Relaxed point defects in Ga2ZnGeAs4 (I-4)

Each is one defect in a periodic cell, named by the atoms that it adds and removes. Nearby atoms may have rearranged, and its site needn't be the most stable one. Unless it was free, the lattice is the bulk crystal's, which may come from another functional.

One interstitial H atom (As16Ga8Ge4HZn4), relaxed in r2SCAN+rVV10 with the lattice free:
33
Lattice="5.6728 5.6768 -0.0072 -5.677 0.0185 -11.3328 -11.3743 11.411 -22.674" pbc="T T T"
As -12.762 12.804 -29.75
As -9.957 15.607 -29.723
As -12.769 9.957 -26.976
As -9.953 12.781 -26.958
As -9.907 9.928 -24.114
As -7.062 12.778 -24.142
Zn -8.267 14.52 -23.035
Ga -11.379 11.351 -22.805
As -9.912 7.116 -21.301
As -7.102 9.932 -21.307
Ga -5.667 14.184 -19.871
Ga -5.736 8.595 -19.781
Ge -8.477 11.281 -19.777
As -7.107 7.093 -18.398
As -4.239 9.969 -18.416
Zn -5.68 11.363 -17.028
Ga -2.855 14.176 -17.004
As -4.25 7.095 -15.679
As -7.08 4.259 -15.645
Ge -5.647 8.516 -14.242
Ga -2.839 11.347 -14.221
As -4.302 4.302 -12.815
As -1.425 7.11 -12.791
Zn -2.831 8.5 -11.368
Ga -5.674 5.689 -11.329
H -3.362 2.066 -10.387
As -1.377 4.271 -9.946
As -4.443 1.206 -9.727
Ge -2.837 5.683 -8.531
Ga -2.818 2.823 -5.707
Zn 0.005 5.652 -5.706
Ge 0.003 2.806 -2.892
Ga 2.85 5.672 -2.916
